Relaxed point defects in Zr4Ni2Fe3Mn3 (P63/mmc)

Each is one defect in a periodic cell, named by the atoms that it adds and removes. Nearby atoms may have rearranged, and its site needn't be the most stable one. Unless it was free, the lattice is the bulk crystal's, which may come from another functional.

One Zr vacancy (Fe24Mn24Ni16Zr31, net moment 68.7 μB), relaxed in r2SCAN:
95
Lattice="5.0781 -8.6838 0 10.1563 0 0 20.3125 0 16.5499" pbc="T T T"
Fe 3.826 -2.181 -0.001
Fe 6.33 -2.181 -0.001
Zr 10.156 -8.618 1.547
Zr 7.678 -4.391 1.548
Zr 12.634 -4.391 1.548
Ni 10.156 -5.821 2.03
Ni 15.234 -5.757 2.043
Ni 7.558 -1.518 2.048
Ni 12.754 -1.518 2.048
Zr 7.347 -7.403 2.419
Zr 12.965 -7.403 2.419
Zr 10.156 -2.579 2.418
Zr 5.078 -2.895 2.502
Mn 10.156 -7.284 4.107
Mn 8.884 -5.115 4.081
Mn 11.428 -5.115 4.081
Mn 13.963 -5.114 4.126
Mn 16.506 -5.114 4.126
Mn 7.623 -2.951 4.129
Mn 12.69 -2.951 4.129
Mn 6.345 -0.759 4.117
Mn 13.967 -0.759 4.117
Mn 15.234 -7.295 4.193
Mn 8.867 -0.762 4.239
Mn 11.446 -0.762 4.239
Zr 12.681 -7.224 5.703
Zr 17.788 -7.224 5.703
Zr 10.156 -2.923 5.691
Zr 15.234 -2.9 5.727
Ni 15.234 -5.802 6.23
Ni 20.313 -5.814 6.197
Ni 12.71 -1.487 6.234
Ni 17.759 -1.487 6.234
Zr 12.696 -4.347 6.735
Zr 17.773 -4.347 6.735
Zr 15.234 -0.008 6.737
Zr 10.156 -0.001 6.768
Fe 17.779 -8.68 8.275
Fe 22.846 -8.68 8.275
Fe 16.507 -6.511 8.275
Fe 19.045 -6.507 8.266
Fe 21.58 -6.507 8.266
Fe 24.118 -6.511 8.275
Fe 15.234 -4.337 8.282
Fe 20.313 -4.335 8.268
Fe 13.966 -2.173 8.281
Fe 16.503 -2.173 8.281
Fe 19.046 -2.17 8.278
Fe 21.579 -2.17 8.278
Zr 20.313 -8.675 9.808
Zr 25.391 -8.676 9.827
Zr 17.774 -4.334 9.812
Zr 22.851 -4.334 9.812
Ni 17.77 -7.208 10.335
Ni 22.855 -7.208 10.335
Ni 15.234 -2.867 10.336
Ni 20.313 -2.854 10.344
Zr 20.313 -5.782 10.81
Zr 25.391 -5.783 10.827
Zr 17.772 -1.443 10.821
Zr 22.853 -1.443 10.821
Mn 21.579 -7.915 12.412
Mn 24.12 -7.924 12.438
Mn 26.662 -7.924 12.438
Mn 29.202 -7.915 12.412
Mn 22.855 -5.732 12.414
Mn 27.926 -5.732 12.414
Mn 19.042 -3.572 12.421
Mn 21.584 -3.572 12.421
Mn 24.118 -3.572 12.424
Mn 26.663 -3.572 12.424
Mn 25.391 -1.392 12.415
Mn 20.313 -1.379 12.456
Zr 25.391 -5.821 14.022
Zr 30.469 -5.79 14.008
Zr 22.816 -1.426 14.031
Zr 27.965 -1.426 14.031
Ni 22.841 -7.201 14.502
Ni 27.941 -7.201 14.502
Ni 20.313 -2.873 14.513
Ni 25.391 -2.867 14.489
Zr 22.859 -4.335 15.014
Zr 27.923 -4.335 15.014
Zr 25.391 -0.004 15.012
Zr 20.313 -0.002 15.301
Fe 24.119 -6.476 16.536
Fe 26.662 -6.476 16.536
Fe 29.19 -6.524 16.542
Fe 31.748 -6.524 16.542
Fe 25.391 -4.331 16.543
Fe 30.469 -4.33 16.546
Fe 21.63 -2.184 16.544
Fe 29.152 -2.184 16.544
Fe 22.892 -0.03 16.529
Fe 27.889 -0.03 16.529

One Mn vacancy (Fe24Mn23Ni16Zr32, net moment 64.8 μB), relaxed in r2SCAN:
95
Lattice="5.0781 -8.6838 0 10.1563 0 0 20.3125 0 16.5499" pbc="T T T"
Fe 6.354 -6.515 0.001
Fe 8.897 -6.517 0.016
Fe 11.424 -6.52 0.008
Fe 10.16 -4.341 0.005
Fe 1.273 -2.174 0.001
Fe 3.806 -2.176 0.005
Fe 6.344 -2.172 0.003
Fe 8.891 -2.171 -0.001
Fe 2.542 -0.003 0.006
Fe 7.62 -0.001 0.002
Zr 12.693 -4.351 1.533
Zr 7.621 -4.349 1.535
Zr 10.16 -0.005 1.535
Zr 5.077 -0.009 1.561
Ni 10.159 -5.816 2.059
Ni 15.234 -5.82 2.052
Ni 7.618 -1.48 2.054
Ni 12.696 -1.479 2.057
Zr 7.615 -7.238 2.539
Zr 12.7 -7.239 2.537
Zr 5.079 -2.902 2.537
Zr 10.157 -2.896 2.535
Mn 10.159 -7.287 4.137
Mn 15.236 -7.292 4.137
Mn 8.886 -5.107 4.137
Mn 11.431 -5.107 4.137
Mn 13.965 -5.11 4.137
Mn 16.505 -5.109 4.137
Mn 7.62 -2.951 4.137
Mn 12.695 -2.95 4.137
Mn 6.346 -0.771 4.137
Mn 8.889 -0.767 4.137
Mn 11.426 -0.767 4.137
Mn 13.97 -0.77 4.137
Zr 12.7 -7.239 5.738
Zr 17.771 -7.238 5.736
Zr 10.157 -2.896 5.74
Zr 15.236 -2.902 5.738
Ni 15.234 -5.82 6.223
Ni 20.316 -5.816 6.216
Ni 12.696 -1.479 6.218
Ni 17.775 -1.48 6.221
Zr 12.693 -4.351 6.742
Zr 17.777 -4.349 6.74
Zr 10.16 -0.005 6.739
Zr 15.234 -0.009 6.714
Fe 16.51 -6.515 8.274
Fe 19.053 -6.517 8.259
Fe 21.581 -6.52 8.267
Fe 24.117 -6.518 8.286
Fe 15.232 -4.348 8.28
Fe 20.316 -4.341 8.27
Fe 11.429 -2.174 8.273
Fe 13.962 -2.176 8.27
Fe 16.501 -2.172 8.272
Fe 19.047 -2.171 8.276
Fe 12.699 -0.003 8.269
Fe 17.777 -0.001 8.273
Zr 15.239 -0.018 9.736
Zr 17.767 -4.315 9.805
Zr 22.847 -4.346 9.81
Zr 20.317 -0.002 9.806
Ni 17.788 -7.179 10.292
Ni 22.824 -7.222 10.341
Ni 15.23 -2.876 10.328
Ni 20.313 -2.873 10.33
Zr 20.291 -5.783 10.763
Zr 25.395 -5.793 10.822
Zr 22.846 -1.462 10.774
Zr 17.772 -1.431 10.827
Mn 21.518 -7.933 12.412
Mn 24.142 -7.92 12.412
Mn 26.794 -7.935 12.412
Mn 22.826 -5.75 12.412
Mn 27.964 -5.77 12.412
Mn 19.049 -3.576 12.412
Mn 21.586 -3.59 12.412
Mn 24.113 -3.584 12.412
Mn 26.665 -3.586 12.412
Mn 20.341 -1.391 12.412
Mn 25.382 -1.393 12.412
Zr 25.395 -5.793 14.002
Zr 27.929 -1.431 13.998
Zr 30.447 -5.783 14.062
Zr 22.846 -1.462 14.051
Ni 22.824 -7.222 14.484
Ni 27.944 -7.179 14.533
Ni 20.313 -2.873 14.494
Ni 25.386 -2.876 14.497
Zr 22.847 -4.346 15.015
Zr 27.923 -4.315 15.02
Zr 20.317 -0.002 15.019
Zr 25.395 -0.018 15.089
Fe 24.117 -6.518 16.538
Fe 25.389 -4.348 16.545

One Fe vacancy (Fe23Mn24Ni16Zr32, net moment 66 μB), relaxed in r2SCAN:
95
Lattice="5.0781 -8.6838 0 10.1563 0 0 20.3125 0 16.5499" pbc="T T T"
Fe 3.809 -6.514 -0.001
Fe 6.348 -6.513 0
Fe 8.886 -6.512 0.001
Fe 11.426 -6.513 0
Fe 5.078 -4.339 0.001
Fe 10.154 -4.34 0
Fe 3.809 -2.171 0
Fe 6.349 -2.17 0.003
Fe 8.887 -2.171 0
Fe 2.539 -0.003 -0.001
Fe 7.619 -0.002 0
Zr 7.613 -4.349 1.54
Zr 12.689 -4.347 1.537
Zr 5.076 -0.01 1.537
Zr 10.153 -0.007 1.533
Ni 10.153 -5.818 2.057
Ni 15.232 -5.817 2.055
Ni 7.617 -1.479 2.059
Ni 12.692 -1.478 2.055
Zr 7.613 -7.244 2.542
Zr 12.692 -7.242 2.541
Zr 5.074 -2.902 2.548
Zr 10.15 -2.899 2.543
Mn 10.153 -7.29 4.139
Mn 15.228 -7.287 4.137
Mn 8.881 -5.111 4.148
Mn 11.424 -5.107 4.142
Mn 13.957 -5.112 4.134
Mn 7.613 -2.952 4.145
Mn 12.693 -2.947 4.145
Mn 6.342 -0.768 4.14
Mn 8.885 -0.764 4.148
Mn 11.426 -0.767 4.144
Mn 13.961 -0.76 4.141
Mn 16.5 -5.111 4.151
Zr 12.676 -7.252 5.734
Zr 17.768 -7.247 5.694
Zr 10.147 -2.902 5.747
Zr 15.236 -2.887 5.735
Ni 15.2 -5.812 6.228
Ni 20.312 -5.825 6.228
Ni 12.7 -1.475 6.234
Ni 17.771 -1.485 6.229
Zr 17.754 -4.376 6.745
Zr 12.687 -4.349 6.744
Zr 10.144 -0.006 6.733
Zr 15.214 0 6.745
Fe 17.778 -8.662 8.293
Fe 22.853 -8.677 8.271
Fe 13.963 -6.509 8.255
Fe 19.045 -6.516 8.295
Fe 21.582 -6.513 8.275
Fe 15.23 -4.364 8.257
Fe 20.311 -4.349 8.279
Fe 11.433 -2.151 8.28
Fe 13.965 -2.171 8.275
Fe 16.497 -2.191 8.27
Fe 19.043 -2.171 8.275
Zr 20.32 -8.677 9.806
Zr 25.41 -8.649 9.805
Zr 17.786 -4.336 9.817
Zr 22.872 -4.342 9.805
Ni 17.808 -7.214 10.322
Ni 22.852 -7.201 10.321
Ni 15.23 -2.867 10.316
Ni 20.315 -2.857 10.321
Zr 20.332 -5.774 10.816
Zr 22.85 -1.455 10.815
Zr 17.783 -1.44 10.803
Zr 25.396 -5.779 10.856
Mn 21.584 -7.919 12.407
Mn 24.127 -7.915 12.402
Mn 26.664 -7.915 12.399
Mn 29.207 -7.914 12.416
Mn 22.854 -5.735 12.411
Mn 27.936 -5.739 12.413
Mn 19.045 -3.578 12.402
Mn 21.588 -3.574 12.41
Mn 24.125 -3.582 12.409
Mn 26.66 -3.575 12.406
Mn 20.317 -1.39 12.405
Mn 25.393 -1.395 12.405
Zr 25.395 -5.782 14.008
Zr 30.473 -5.784 14.009
Zr 22.856 -1.44 14.001
Zr 27.936 -1.443 14.006
Ni 22.854 -7.208 14.493
Ni 27.932 -7.208 14.495
Ni 20.312 -2.863 14.491
Ni 25.394 -2.864 14.495
Zr 25.395 -8.677 15.01
Zr 30.475 -8.679 15.013
Zr 22.853 -4.332 15.013
Zr 27.933 -4.335 15.017
Fe 21.58 -2.172 16.547

One Ni vacancy (Fe24Mn24Ni15Zr32, net moment 67.4 μB), relaxed in r2SCAN:
95
Lattice="5.0781 -8.6838 0 10.1563 0 0 20.3125 0 16.5499" pbc="T T T"
Fe 1.274 -2.16 0.002
Fe 8.882 -2.16 0.002
Fe 6.351 -6.504 0.059
Fe 13.962 -6.504 0.059
Fe 5.078 -4.352 0.078
Zr 7.657 -4.326 1.524
Zr 12.655 -4.326 1.524
Zr 5.078 -0.024 1.508
Zr 10.156 -0.036 1.529
Ni 10.156 -5.819 2.049
Ni 7.616 -1.475 2.044
Ni 12.696 -1.475 2.044
Zr 7.677 -7.259 2.521
Zr 12.636 -7.259 2.521
Zr 5.078 -2.853 2.546
Zr 10.156 -2.889 2.544
Mn 10.156 -7.295 4.134
Mn 8.884 -5.111 4.132
Mn 11.429 -5.111 4.132
Mn 13.957 -5.129 4.133
Mn 16.512 -5.129 4.133
Mn 7.618 -2.951 4.13
Mn 12.695 -2.951 4.13
Mn 6.348 -0.767 4.127
Mn 8.885 -0.756 4.128
Mn 11.427 -0.756 4.128
Mn 13.965 -0.767 4.127
Mn 15.234 -7.286 4.17
Zr 12.692 -7.241 5.731
Zr 17.777 -7.241 5.731
Zr 10.156 -2.896 5.736
Zr 15.234 -2.916 5.718
Ni 15.234 -5.81 6.223
Ni 20.313 -5.82 6.215
Ni 12.694 -1.474 6.213
Ni 17.775 -1.474 6.213
Zr 12.693 -4.345 6.736
Zr 17.776 -4.345 6.736
Zr 10.156 -0.011 6.75
Zr 15.234 -0.019 6.737
Fe 16.506 -6.512 8.275
Fe 19.046 -6.513 8.271
Fe 21.579 -6.513 8.271
Fe 24.119 -6.512 8.275
Fe 15.234 -4.342 8.279
Fe 20.313 -4.339 8.274
Fe 11.426 -2.171 8.273
Fe 13.964 -2.173 8.269
Fe 16.505 -2.173 8.269
Fe 19.043 -2.171 8.273
Fe 12.698 -0.002 8.274
Fe 17.771 -0.002 8.274
Zr 20.313 -8.677 9.81
Zr 25.391 -8.672 9.814
Zr 17.772 -4.335 9.809
Zr 22.853 -4.335 9.809
Ni 17.773 -7.207 10.329
Ni 22.852 -7.207 10.329
Ni 15.234 -2.866 10.329
Ni 20.313 -2.862 10.331
Zr 20.313 -5.784 10.811
Zr 25.391 -5.786 10.824
Zr 17.775 -1.444 10.812
Zr 22.85 -1.444 10.812
Mn 21.58 -7.916 12.408
Mn 24.123 -7.912 12.42
Mn 26.658 -7.912 12.42
Mn 29.202 -7.916 12.408
Mn 22.854 -5.733 12.413
Mn 27.927 -5.733 12.413
Mn 19.041 -3.574 12.416
Mn 21.584 -3.574 12.416
Mn 24.12 -3.577 12.42
Mn 26.662 -3.577 12.42
Mn 20.313 -1.389 12.417
Mn 25.391 -1.397 12.414
Zr 30.469 -5.784 14.012
Zr 22.847 -1.442 14.01
Zr 27.934 -1.442 14.01
Zr 25.391 -5.781 14.054
Ni 22.844 -7.207 14.492
Ni 27.938 -7.207 14.492
Ni 20.313 -2.861 14.504
Ni 25.391 -2.861 14.5
Zr 25.391 -8.665 15.025
Zr 30.469 -8.676 15.006
Zr 22.852 -4.332 15.021
Zr 27.929 -4.332 15.021
Fe 27.933 -8.673 16.538
Fe 33.005 -8.673 16.538
Fe 29.198 -6.513 16.539
Fe 31.74 -6.513 16.539
Fe 30.469 -4.347 16.545
Fe 24.126 -2.179 16.539
Fe 26.656 -2.179 16.539
